Relaxed structures from a DFT study of interstitial H next to interstitial O in In2O3 (Ia-3)

They can include metastable forms and reference structures, such as a clean host or a free molecule. Learned potentials proposed many of the starting structures, and made any amorphous part.

A periodic cell (HIn64O97, charge +2, net moment 1 μB), relaxed in HSE06:
162
Lattice="-10.1395 0 10.1395 -10.1395 0 -10.1395 0 -10.1395 -10.1395" pbc="T T T"
O -9.042 -8.959 -16.756
O -12.188 -8.98 -16.466
O -11.414 -8.892 -15.418
In -9.876 -7.341 -15.424
In -7.6 -9.797 -15.202
O -13.654 -9.023 -14.094
O -8.965 -8.552 -13.986
O -11.216 -6.571 -13.988
O -6.246 -9.021 -13.632
In -12.659 -7.622 -12.681
In -7.59 -7.604 -12.652
In -10.484 -5.04 -12.641
O -11.326 -9.029 -11.72
O -8.952 -6.181 -11.696
O -6.205 -6.601 -11.363
O -14.082 -8.578 -11.337
O -11.267 -3.499 -11.327
O -8.565 -8.941 -11.233
O -3.94 -8.59 -11.229
O -11.714 -6.272 -11.249
In -10.146 -7.604 -10.476
In -2.458 -9.837 -10.215
In -12.674 -9.804 -10.136
In -7.636 -5.39 -10.148
In -12.682 -4.734 -10.143
In -5.148 -7.55 -9.864
In -15.195 -7.602 -9.806
In -10.12 -2.564 -9.813
O -3.568 -6.295 -9.113
O -16.769 -8.952 -9.034
O -6.551 -8.936 -9.037
O -13.64 -6.262 -9.016
O -8.577 -3.876 -9.013
O -14.089 -3.495 -8.95
O -11.675 -1.187 -9.018
O -11.26 -8.584 -8.948
O -1.095 -8.571 -8.909
O -9.025 -6.636 -8.939
O -14.017 -9.023 -8.573
O -16.397 -6.183 -8.598
O -6.276 -6.173 -8.583
O -11.33 -3.945 -8.571
O -8.895 -1.134 -8.6
O -3.698 -9.24 -8.403
H -3.293 -9.862 -7.773
In -2.425 -7.348 -7.764
In -10.379 -0.046 -7.679
In -10.485 -10.138 -7.603
In -17.727 -7.615 -7.648
In -12.677 -7.609 -7.602
In -7.615 -7.583 -7.598
In -14.864 -5.077 -7.614
In -9.804 -5.07 -7.592
In -4.756 -5.052 -7.593
In -12.664 -2.555 -7.609
In -7.585 -2.547 -7.601
O -16.399 -3.945 -6.66
O -8.935 -9.018 -6.644
O -11.342 -6.185 -6.631
O -1.101 -6.196 -6.602
O -6.274 -3.954 -6.623
O -14.04 -1.115 -6.65
O -16.359 -8.577 -6.263
O -6.187 -8.571 -6.277
O -14.105 -6.635 -6.256
O -3.894 -6.637 -6.322
O -18.589 -6.189 -6.252
O -9.043 -3.482 -6.268
O -11.271 -1.457 -6.252
O -11.707 -8.942 -6.179
O -8.58 -6.254 -6.178
O -13.636 -3.863 -6.186
O -3.509 -3.883 -6.182
O -6.646 -1.19 -6.184
In -10.148 -7.601 -5.411
In -15.242 -2.572 -5.43
In -5.071 -2.525 -5.404
In -7.625 -9.786 -5.053
In -12.679 -5.42 -5.066
In -2.527 -5.396 -5.056
In -17.718 -4.676 -5.062
In -7.608 -4.725 -5.06
In -12.78 -0.578 -4.93
In -5.041 -7.627 -4.753
In -15.22 -7.601 -4.722
In -10.136 -2.535 -4.719
O -16.791 -6.259 -3.962
O -6.605 -6.27 -3.982
O -11.71 -3.88 -3.961
O -1.57 -3.855 -3.959
O -8.591 -1.175 -3.951
O -13.64 -8.937 -3.91
O -9.027 -8.564 -3.876
O -11.26 -6.637 -3.864
O -16.339 -3.501 -3.874
O -6.184 -3.502 -3.875
O -3.958 -1.556 -3.874
O -14.176 -1.671 -3.815
O -6.26 -9.027 -3.518
O -14.024 -6.184 -3.49
O -3.855 -6.226 -3.535
O -19.092 -3.95 -3.508
O -8.942 -3.95 -3.506
O -11.345 -1.189 -3.446
In -7.586 -7.6 -2.553
In -15.564 -5.053 -2.552
In -5.4 -5.081 -2.554
In -12.68 -7.587 -2.519
In -10.472 -5.078 -2.546
In -12.678 -2.584 -2.484
In -17.757 -2.532 -2.531
In -7.601 -2.536 -2.536
In -2.542 -2.538 -2.549
In -14.889 0.001 -2.502
In -9.797 -0.006 -2.527
In -4.725 -0.006 -2.529
O -11.314 -9.009 -1.565
O -8.929 -6.183 -1.582
O -3.873 -3.967 -1.58
O -16.41 -1.123 -1.563
O -6.258 -1.118 -1.561
O -14.026 -3.975 -1.547
O -6.168 -6.639 -1.213
O -11.24 -3.529 -1.187
O -19.17 -1.563 -1.194
O -9.022 -1.567 -1.201
O -8.561 -8.946 -1.124
O -11.697 -6.275 -1.09
O -16.783 -3.868 -1.117
O -6.626 -3.876 -1.125
O -13.651 -1.207 -1.103
O -3.496 -1.204 -1.12
In -10.102 -7.597 -0.365
In -5.071 -2.548 -0.35
In -15.215 -2.545 -0.331
In -7.587 -5.41 -0.023
In -12.672 -4.713 -0.017
In -17.719 -0.346 -0.021
In -7.604 -0.348 -0.015
In -10.144 -2.525 0.335
O -8.575 -3.865 1.086
O -11.705 -1.212 1.113
O -9.02 -6.632 1.184
O -14.093 -3.534 1.204
O -16.31 -1.573 1.201
O -6.204 -1.573 1.193
O -11.351 -3.987 1.572
O -8.94 -1.099 1.559
In -9.757 -5.034 2.498
In -12.676 -2.536 2.543
In -7.629 -2.542 2.521
In -15.547 -0.003 2.535
In -5.554 -0.044 2.57
O -14.017 -1.117 3.511
O -9.028 -3.495 3.871
O -11.257 -1.561 3.874
O -6.677 -1.214 3.979
In -12.675 -0.333 5.079
In -10.147 -2.524 5.412
O -8.579 -1.193 6.188
O -11.338 -1.103 6.644
In -9.786 0.001 7.595

A periodic cell (HIn64O97, charge +1), relaxed in HSE06:
162
Lattice="-10.1395 0 10.1395 -10.1395 0 -10.1395 0 -10.1395 -10.1395" pbc="T T T"
O -8.946 -9.031 -16.788
O -11.708 -8.944 -16.329
In -10.141 -7.604 -15.569
In -7.606 -9.799 -15.228
O -13.648 -8.95 -14.101
O -9.015 -8.561 -14.029
O -11.249 -6.635 -14.029
O -6.246 -9.036 -13.665
In -12.703 -7.604 -12.709
In -7.552 -7.603 -12.715
In -10.5 -5.029 -12.707
O -11.342 -9.053 -11.756
O -8.9 -6.125 -11.714
O -8.521 -8.93 -11.335
O -14.099 -8.577 -11.34
O -3.963 -8.575 -11.344
O -6.173 -6.622 -11.337
O -11.718 -6.232 -11.342
O -11.262 -3.5 -11.33
In -10.125 -7.58 -10.808
In -12.726 -9.818 -10.158
In -7.553 -5.377 -10.165
In -2.536 -9.798 -10.14
In -12.682 -4.736 -10.14
In -15.222 -7.603 -9.797
In -5.073 -7.614 -9.804
In -10.143 -2.544 -9.798
O -11.571 -8.169 -9.185
O -16.782 -8.95 -9.027
O -6.663 -8.925 -8.998
O -13.667 -6.257 -9.016
O -3.528 -6.261 -9.029
O -8.584 -3.942 -9.016
O -11.704 -1.197 -9.029
O -10.289 -8.792 -8.926
O -1.125 -8.577 -8.943
O -9.139 -6.661 -8.883
O -14.093 -3.494 -8.949
O -14.034 -9.03 -8.561
O -3.888 -9.024 -8.584
H -9.598 -7.526 -8.633
O -16.414 -6.184 -8.574
O -6.304 -6.177 -8.58
O -11.341 -3.957 -8.572
O -8.947 -1.15 -8.572
In -17.75 -7.603 -7.609
In -2.543 -7.607 -7.609
In -14.875 -5.051 -7.622
In -4.726 -5.064 -7.608
In -7.6 -2.551 -7.61
In -12.676 -2.53 -7.609
In -10.484 -0.007 -7.61
In -12.785 -7.6 -7.503
In -7.494 -7.597 -7.494
In -9.838 -5.026 -7.542
O -1.202 -6.179 -6.652
O -8.875 -9.037 -6.561
O -11.346 -6.208 -6.611
O -16.396 -3.961 -6.632
O -6.269 -3.966 -6.636
O -14.003 -1.117 -6.635
O -16.325 -8.574 -6.27
O -3.962 -6.628 -6.274
O -9.02 -3.501 -6.253
O -11.247 -1.572 -6.268
O -11.679 -8.98 -6.246
O -6.119 -8.599 -6.236
O -14.135 -6.602 -6.235
O -18.716 -6.263 -6.186
O -8.573 -6.264 -6.191
O -13.636 -3.876 -6.186
O -3.511 -3.869 -6.192
O -6.64 -1.205 -6.191
In -10.132 -7.621 -5.393
In -15.197 -2.537 -5.41
In -5.073 -2.536 -5.411
In -2.534 -5.406 -5.089
In -17.743 -4.728 -5.077
In -7.601 -4.721 -5.053
In -12.668 -0.345 -5.076
In -7.567 -9.817 -5.025
In -12.677 -5.401 -5.048
In -15.211 -7.614 -4.721
In -5.057 -7.592 -4.711
In -10.138 -2.533 -4.722
O -13.626 -8.939 -3.97
O -16.759 -6.257 -3.962
O -6.641 -6.267 -3.956
O -1.579 -3.868 -3.96
O -8.562 -1.199 -3.962
O -11.251 -6.64 -3.87
O -11.696 -3.878 -3.949
O -16.323 -3.504 -3.88
O -6.184 -3.501 -3.872
O -14.087 -1.567 -3.874
O -3.959 -1.565 -3.873
O -9.027 -8.579 -3.849
O -6.261 -9.016 -3.488
O -14.008 -6.19 -3.498
O -3.879 -6.171 -3.516
O -19.076 -3.957 -3.501
O -8.943 -3.948 -3.496
O -11.33 -1.122 -3.513
In -15.531 -5.056 -2.551
In -9.776 -0.021 -2.569
In -12.669 -7.605 -2.529
In -7.611 -7.605 -2.523
In -10.478 -5.07 -2.525
In -5.418 -5.065 -2.53
In -17.735 -2.527 -2.539
In -12.666 -2.539 -2.54
In -7.6 -2.53 -2.524
In -2.543 -2.53 -2.529
In -14.869 -0.007 -2.545
In -4.724 -0.005 -2.535
O -11.34 -9.024 -1.559
O -8.946 -6.187 -1.561
O -14.005 -3.952 -1.569
O -3.877 -3.956 -1.564
O -16.401 -1.11 -1.568
O -6.27 -1.103 -1.559
O -6.184 -6.634 -1.198
O -11.25 -3.493 -1.19
O -19.16 -1.579 -1.191
O -9.024 -1.543 -1.182
O -8.58 -8.951 -1.102
O -11.705 -6.26 -1.109
O -16.756 -3.857 -1.128
O -6.637 -3.871 -1.112
O -13.645 -1.208 -1.123
O -3.506 -1.192 -1.116
In -15.207 -2.53 -0.35
In -10.143 -7.607 -0.335
In -5.071 -2.529 -0.347
In -7.611 -5.416 0
In -12.674 -4.725 0
In -17.749 -0.349 0.002
In -7.616 -0.326 0.01
In -10.141 -2.524 0.347
O -8.579 -3.888 1.112
O -9.034 -6.638 1.199
O -14.102 -3.501 1.187
O -16.33 -1.578 1.19
O -6.175 -1.555 1.19
O -11.698 -1.119 1.156
O -11.342 -3.924 1.565
O -8.906 -1.18 1.592
In -9.8 -5.062 2.531
In -7.572 -2.567 2.53
In -12.7 -2.522 2.52
In -15.571 -0.008 2.534
In -5.401 -0.021 2.533
In -10.371 -0.165 2.7
O -14.019 -1.111 3.507
O -9.019 -3.502 3.88
O -11.28 -1.629 3.92
O -6.62 -1.205 3.963
In -12.684 -0.351 5.077
In -10.129 -2.552 5.44
O -8.574 -1.2 6.195
O -11.333 -1.114 6.64
In -9.801 -0.002 7.619

A periodic cell (HIn64O97, charge -1), relaxed in HSE06:
162
Lattice="-10.1395 0 10.1395 -10.1395 0 -10.1395 0 -10.1395 -10.1395" pbc="T T T"
In -10.466 -10.121 -17.757
O -8.959 -9.045 -16.741
O -11.707 -8.934 -16.319
In -10.158 -7.599 -15.528
In -7.592 -9.814 -15.19
O -13.648 -8.926 -14.072
O -9.031 -8.573 -14.004
O -11.277 -6.632 -13.996
O -6.27 -9.038 -13.607
In -14.868 -10.134 -12.663
In -9.822 -10.121 -12.669
In -7.607 -7.606 -12.67
In -10.49 -5.061 -12.669
In -12.709 -7.571 -12.641
O -11.353 -9.003 -11.701
O -8.948 -6.18 -11.71
O -14.111 -8.572 -11.309
O -3.948 -8.567 -11.328
O -6.182 -6.641 -11.338
O -11.248 -3.485 -11.344
O -8.583 -8.933 -11.247
O -11.708 -6.24 -11.238
In -10.146 -7.593 -10.481
In -12.68 -9.79 -10.131
In -2.521 -9.796 -10.141
In -7.592 -5.422 -10.147
In -12.63 -4.669 -10.107
In -5.065 -7.612 -9.797
In -10.116 -2.533 -9.79
In -15.243 -7.65 -9.738
O -16.8 -9.045 -9.01
O -6.632 -8.937 -9.029
O -9.012 -6.646 -8.951
O -3.5 -6.268 -9.027
O -13.648 -6.205 -9.022
O -8.532 -3.883 -9.048
O -13.788 -3.266 -9.016
O -11.633 -1.141 -9.03
O -11.261 -8.561 -8.943
O -1.103 -8.537 -8.94
O -14.006 -9.032 -8.555
O -3.864 -9.028 -8.57
O -6.255 -6.199 -8.582
O -11.235 -3.94 -8.55
O -8.922 -1.122 -8.568
O -16.333 -6.492 -8.335
In -10.487 -10.133 -7.604
In -5.404 -10.137 -7.594
In -17.783 -7.679 -7.566
In -12.684 -7.579 -7.607
In -7.598 -7.614 -7.61
In -2.534 -7.6 -7.603
In -14.918 -5.058 -7.61
In -9.763 -5.082 -7.609
In -4.718 -5.078 -7.619
In -7.589 -2.551 -7.621
In -12.601 -2.497 -7.567
O -6.258 -3.978 -6.678
O -8.945 -9.024 -6.635
O -11.322 -6.185 -6.639
O -1.207 -6.177 -6.627
O -16.429 -3.944 -6.591
O -14.003 -1.088 -6.599
O -6.184 -8.574 -6.259
O -3.96 -6.64 -6.261
O -9.019 -3.498 -6.289
O -11.235 -1.532 -6.251
O -11.709 -8.945 -6.187
O -16.32 -8.647 -6.211
O -14.075 -6.645 -6.241
O -18.75 -6.277 -6.158
O -8.563 -6.274 -6.193
O -13.665 -3.877 -6.211
O -3.494 -3.882 -6.198
O -6.642 -1.219 -6.192
In -10.142 -7.604 -5.414
In -15.208 -2.531 -5.409
In -5.059 -2.539 -5.447
In -7.606 -9.793 -5.063
In -12.689 -5.416 -5.083
In -2.547 -5.412 -5.064
In -17.755 -4.736 -5.068
In -7.607 -4.721 -5.095
In -12.681 -0.318 -5.052
In -15.208 -7.619 -4.727
In -5.079 -7.6 -4.72
In -10.159 -2.548 -4.744
O -16.779 -6.276 -3.959
O -6.655 -6.274 -3.963
O -11.743 -3.871 -3.968
O -6.201 -3.48 -3.975
O -8.609 -1.181 -3.975
O -13.645 -8.953 -3.945
O -9.023 -8.571 -3.875
O -11.265 -6.635 -3.883
O -1.58 -3.873 -3.949
O -16.321 -3.509 -3.868
O -14.103 -1.557 -3.863
O -3.955 -1.569 -3.888
O -8.999 -3.96 -3.577
O -6.267 -9.019 -3.491
O -14.022 -6.192 -3.497
O -3.901 -6.168 -3.502
O -19.09 -3.956 -3.504
O -11.346 -1.109 -3.504
In -5.472 -5.037 -2.58
In -7.644 -2.497 -2.609
In -9.796 -10.138 -2.535
In -12.676 -7.604 -2.535
In -7.603 -7.596 -2.509
In -15.552 -5.076 -2.542
In -10.483 -5.072 -2.549
In -17.74 -2.543 -2.544
In -12.68 -2.533 -2.536
In -2.561 -2.538 -2.526
In -4.725 -0.013 -2.521
O -11.327 -9.015 -1.565
O -8.969 -6.205 -1.575
O -14.011 -3.958 -1.571
O -3.936 -3.952 -1.562
O -16.398 -1.129 -1.576
O -6.263 -1.142 -1.545
O -6.876 -3.948 -1.423
O -11.251 -3.501 -1.207
O -19.157 -1.578 -1.204
O -9.052 -1.529 -1.207
O -8.571 -8.958 -1.115
O -6.188 -6.633 -1.135
O -11.713 -6.258 -1.123
O -16.768 -3.885 -1.129
O -13.639 -1.192 -1.11
O -3.495 -1.171 -1.134
In -15.202 -2.549 -0.352
In -10.127 -7.591 -0.346
In -5.082 -2.54 -0.292
In -7.601 -5.362 0.011
In -12.668 -4.728 -0.006
In -17.741 -0.378 -0.012
In -7.61 -0.34 -0.002
H -5.245 -4.894 0.174
In -10.143 -2.525 0.333
O -5.801 -4.34 0.729
O -8.619 -3.85 1.126
O -11.706 -1.19 1.113
O -8.999 -6.615 1.192
O -14.081 -3.512 1.185
O -16.302 -1.608 1.187
O -6.196 -1.521 1.219
O -11.342 -3.959 1.561
O -8.95 -1.103 1.566
In -9.801 -5.072 2.539
In -12.666 -2.54 2.527
In -7.601 -2.54 2.53
In -15.559 -0.025 2.537
O -14.006 -1.123 3.493
O -9.037 -3.504 3.879
O -11.256 -1.565 3.874
O -6.636 -1.191 3.966
In -12.675 -0.344 5.072
In -10.147 -2.534 5.417
O -8.575 -1.195 6.186
O -11.335 -1.117 6.638

A periodic cell (HIn64O97, charge +2, net moment 1 μB), relaxed in DD-r2SCAN (23.2% exact exchange):
162
Lattice="-10.079 0 10.079 -10.079 0 -10.079 0 -10.079 -10.079" pbc="T T T"
O -8.988 -8.903 -16.65
O -12.099 -8.933 -16.374
O -11.337 -8.843 -15.32
In -9.811 -7.293 -15.324
In -7.557 -9.74 -15.109
O -13.569 -8.964 -14.015
O -8.916 -8.504 -13.895
O -11.148 -6.536 -13.898
O -6.213 -8.972 -13.548
In -12.585 -7.576 -12.603
In -7.543 -7.562 -12.571
In -10.421 -5.01 -12.561
O -11.262 -8.979 -11.647
O -8.896 -6.143 -11.624
O -14.001 -8.527 -11.271
O -6.162 -6.565 -11.291
O -11.198 -3.476 -11.258
O -8.515 -8.887 -11.159
O -3.917 -8.541 -11.165
O -11.644 -6.237 -11.177
In -10.086 -7.559 -10.411
In -2.442 -9.779 -10.155
In -12.598 -9.747 -10.073
In -7.588 -5.36 -10.084
In -12.607 -4.706 -10.08
In -5.113 -7.512 -9.797
In -15.105 -7.557 -9.747
In -10.062 -2.547 -9.75
O -3.547 -6.256 -9.058
O -16.67 -8.897 -8.981
O -6.516 -8.885 -8.982
O -13.558 -6.228 -8.963
O -8.526 -3.851 -8.96
O -11.61 -1.18 -8.96
O -11.19 -8.534 -8.89
O -1.087 -8.521 -8.858
O -8.974 -6.597 -8.882
O -14.008 -3.475 -8.891
O -13.932 -8.973 -8.52
O -16.302 -6.144 -8.546
O -6.241 -6.137 -8.527
O -11.265 -3.924 -8.517
O -8.844 -1.122 -8.543
O -3.681 -9.17 -8.358
H -3.275 -9.791 -7.733
In -2.407 -7.305 -7.716
In -17.622 -7.57 -7.601
In -12.602 -7.564 -7.555
In -7.571 -7.541 -7.551
In -14.777 -5.047 -7.566
In -12.589 -2.539 -7.56
In -7.542 -2.533 -7.554
In -10.322 -0.042 -7.626
In -9.747 -5.041 -7.545
In -4.728 -5.025 -7.546
O -8.881 -8.969 -6.602
O -1.092 -6.163 -6.555
O -11.278 -6.146 -6.591
O -16.303 -3.923 -6.618
O -6.239 -3.935 -6.582
O -13.956 -1.103 -6.61
O -3.869 -6.603 -6.285
O -16.26 -8.526 -6.226
O -6.147 -8.521 -6.24
O -14.025 -6.596 -6.22
O -18.472 -6.151 -6.215
O -8.993 -3.462 -6.231
O -11.201 -1.452 -6.213
O -11.638 -8.888 -6.137
O -8.53 -6.22 -6.136
O -3.488 -3.861 -6.14
O -13.555 -3.837 -6.142
O -6.609 -1.186 -6.143
In -10.089 -7.557 -5.376
In -15.151 -2.555 -5.393
In -5.042 -2.512 -5.37
In -7.58 -9.729 -5.021
In -12.606 -5.388 -5.034
In -2.511 -5.366 -5.023
In -7.564 -4.699 -5.029
In -17.611 -4.648 -5.029
In -12.703 -0.571 -4.903
In -15.131 -7.558 -4.694
In -5.01 -7.581 -4.725
In -10.077 -2.521 -4.689
O -6.566 -6.237 -3.961
O -13.56 -8.883 -3.89
O -16.695 -6.226 -3.937
O -11.643 -3.854 -3.938
O -1.56 -3.833 -3.935
O -8.54 -1.172 -3.929
O -8.975 -8.513 -3.849
O -11.192 -6.598 -3.837
O -16.239 -3.48 -3.846
O -6.145 -3.482 -3.848
O -14.093 -1.658 -3.789
O -3.938 -1.549 -3.847
O -6.223 -8.977 -3.496
O -3.831 -6.185 -3.511
O -13.94 -6.146 -3.468
O -18.976 -3.931 -3.485
O -8.888 -3.93 -3.483
O -11.28 -1.177 -3.423
In -7.54 -7.556 -2.537
In -12.606 -7.542 -2.504
In -5.368 -5.051 -2.538
In -15.472 -5.025 -2.533
In -10.41 -5.048 -2.528
In -12.604 -2.568 -2.468
In -17.652 -2.518 -2.513
In -7.556 -2.522 -2.52
In -2.528 -2.524 -2.532
In -14.8 0 -2.487
In -9.741 -0.006 -2.511
In -4.698 -0.007 -2.512
O -11.248 -8.957 -1.559
O -8.874 -6.145 -1.573
O -3.848 -3.947 -1.569
O -16.315 -1.115 -1.553
O -13.942 -3.955 -1.537
O -6.223 -1.109 -1.55
O -6.13 -6.601 -1.207
O -11.171 -3.508 -1.179
O -19.06 -1.554 -1.186
O -8.972 -1.56 -1.194
O -8.509 -8.892 -1.114
O -11.629 -6.241 -1.079
O -6.588 -3.852 -1.115
O -16.684 -3.845 -1.105
O -13.57 -1.202 -1.092
O -3.476 -1.201 -1.107
In -10.042 -7.553 -0.363
In -15.125 -2.53 -0.327
In -5.042 -2.534 -0.346
In -7.543 -5.379 -0.021
In -12.598 -4.686 -0.016
In -17.615 -0.344 -0.019
In -7.56 -0.347 -0.012
In -10.084 -2.511 0.335
O -8.524 -3.841 1.078
O -11.636 -1.208 1.106
O -8.971 -6.595 1.18
O -14.013 -3.512 1.2
O -16.212 -1.564 1.198
O -6.163 -1.566 1.19
O -11.287 -3.97 1.567
O -8.886 -1.092 1.553
In -9.697 -5.006 2.485
In -12.602 -2.522 2.53
In -7.583 -2.528 2.508
In -15.455 -0.004 2.522
In -10.423 0 2.524
In -5.52 -0.045 2.556
O -13.933 -1.109 3.492
O -8.978 -3.474 3.849
O -11.189 -1.553 3.851
O -6.637 -1.21 3.961
In -12.601 -0.332 5.05
In -10.087 -2.51 5.382
O -8.527 -1.19 6.151
O -11.274 -1.095 6.607
In -9.728 0 7.55

A periodic cell (HIn64O97, charge +1), relaxed in DD-r2SCAN (23.2% exact exchange):
162
Lattice="-10.079 0 10.079 -10.079 0 -10.079 0 -10.079 -10.079" pbc="T T T"
O -8.892 -8.979 -16.687
O -11.64 -8.888 -16.228
In -10.082 -7.558 -15.475
In -7.562 -9.74 -15.135
O -13.566 -8.894 -14.018
O -8.966 -8.508 -13.942
O -11.18 -6.595 -13.941
O -6.213 -8.984 -13.583
In -12.628 -7.557 -12.631
In -7.509 -7.555 -12.639
In -10.437 -4.999 -12.629
O -11.278 -9 -11.683
O -8.847 -6.084 -11.644
O -8.47 -8.873 -11.264
O -14.017 -8.524 -11.272
O -3.943 -8.523 -11.278
O -6.135 -6.582 -11.27
O -11.65 -6.195 -11.269
O -11.193 -3.478 -11.263
In -10.065 -7.532 -10.737
In -12.645 -9.758 -10.096
In -2.523 -9.74 -10.079
In -7.511 -5.345 -10.102
In -12.607 -4.709 -10.078
In -15.131 -7.558 -9.738
In -5.045 -7.569 -9.745
In -10.083 -2.528 -9.739
O -11.496 -8.113 -9.128
O -16.682 -8.894 -8.975
O -13.585 -6.223 -8.963
O -3.508 -6.225 -8.977
O -8.536 -3.916 -8.962
O -11.635 -1.191 -8.977
O -6.627 -8.868 -8.945
O -10.222 -8.76 -8.886
O -1.117 -8.525 -8.887
O -14.014 -3.473 -8.893
O -9.087 -6.621 -8.833
H -9.535 -7.481 -8.576
O -13.948 -8.979 -8.509
O -3.864 -8.973 -8.531
O -16.318 -6.144 -8.522
O -6.27 -6.137 -8.527
O -11.278 -3.936 -8.52
O -8.893 -1.139 -8.52
In -17.644 -7.556 -7.563
In -2.53 -7.561 -7.562
In -14.787 -5.021 -7.575
In -4.701 -5.033 -7.561
In -12.602 -2.513 -7.563
In -7.556 -2.535 -7.564
In -10.422 -0.006 -7.564
In -12.711 -7.556 -7.457
In -9.783 -4.994 -7.495
In -7.45 -7.551 -7.448
O -11.282 -6.17 -6.573
O -1.199 -6.139 -6.611
O -16.3 -3.94 -6.59
O -6.236 -3.945 -6.595
O -13.919 -1.107 -6.594
O -8.821 -8.982 -6.524
O -11.608 -8.926 -6.209
O -16.225 -8.521 -6.234
O -6.08 -8.549 -6.199
O -14.055 -6.561 -6.198
O -3.944 -6.589 -6.237
O -8.524 -6.226 -6.153
O -3.493 -3.844 -6.151
O -8.97 -3.478 -6.215
O -11.179 -1.562 -6.232
O -6.603 -1.199 -6.15
O -18.605 -6.227 -6.145
O -13.554 -3.849 -6.146
In -10.073 -7.575 -5.36
In -15.107 -2.522 -5.376
In -5.045 -2.52 -5.377
In -2.521 -5.373 -5.056
In -7.522 -9.759 -4.994
In -12.603 -5.367 -5.017
In -17.638 -4.699 -5.046
In -7.558 -4.692 -5.022
In -12.593 -0.342 -5.045
In -15.121 -7.567 -4.692
In -5.028 -7.546 -4.681
In -10.079 -2.516 -4.693
O -13.544 -8.882 -3.95
O -16.66 -6.22 -3.94
O -6.604 -6.232 -3.935
O -11.628 -3.852 -3.927
O -1.571 -3.843 -3.937
O -16.223 -3.481 -3.853
O -8.512 -1.192 -3.939
O -8.976 -8.527 -3.824
O -11.182 -6.6 -3.845
O -6.147 -3.479 -3.845
O -14.007 -1.557 -3.847
O -3.94 -1.556 -3.846
O -6.225 -8.964 -3.464
O -13.923 -6.15 -3.474
O -3.855 -6.131 -3.494
O -18.96 -3.935 -3.479
O -8.889 -3.927 -3.473
O -11.266 -1.111 -3.49
In -9.719 -0.019 -2.552
In -12.595 -7.559 -2.513
In -7.566 -7.559 -2.506
In -15.44 -5.025 -2.533
In -10.416 -5.039 -2.509
In -5.386 -5.034 -2.515
In -17.63 -2.511 -2.523
In -12.592 -2.523 -2.523
In -7.557 -2.514 -2.507
In -2.529 -2.514 -2.513
In -14.78 -0.006 -2.527
In -4.698 -0.004 -2.519
O -8.892 -6.147 -1.551
O -13.921 -3.93 -1.559
O -3.853 -3.935 -1.554
O -16.306 -1.099 -1.557
O -11.275 -8.972 -1.55
O -6.237 -1.092 -1.549
O -6.145 -6.594 -1.192
O -11.182 -3.471 -1.183
O -19.049 -1.57 -1.185
O -8.976 -1.534 -1.175
O -8.53 -8.895 -1.092
O -11.637 -6.224 -1.099
O -16.659 -3.831 -1.116
O -6.6 -3.846 -1.101
O -13.563 -1.201 -1.111
O -3.487 -1.186 -1.106
In -10.084 -7.561 -0.332
In -15.117 -2.514 -0.346
In -5.042 -2.513 -0.344
In -7.566 -5.382 0.001
In -12.6 -4.697 0.001
In -17.644 -0.346 0.003
In -7.574 -0.322 0.012
In -10.082 -2.508 0.347
O -8.529 -3.862 1.103
O -8.984 -6.598 1.195
O -14.022 -3.48 1.184
O -16.232 -1.569 1.186
O -6.137 -1.544 1.185
O -11.63 -1.115 1.151
O -11.278 -3.903 1.558
O -8.85 -1.17 1.584
In -9.744 -5.031 2.517
In -7.527 -2.552 2.514
In -12.626 -2.508 2.507
In -15.478 -0.008 2.52
In -5.371 -0.02 2.519
In -10.309 -0.166 2.688
O -13.936 -1.101 3.488
O -8.969 -3.479 3.855
O -11.215 -1.623 3.898
O -6.583 -1.2 3.942
In -12.61 -0.35 5.047
In -10.07 -2.537 5.409
O -8.525 -1.194 6.156
O -11.269 -1.104 6.602
In -9.744 -0.002 7.575
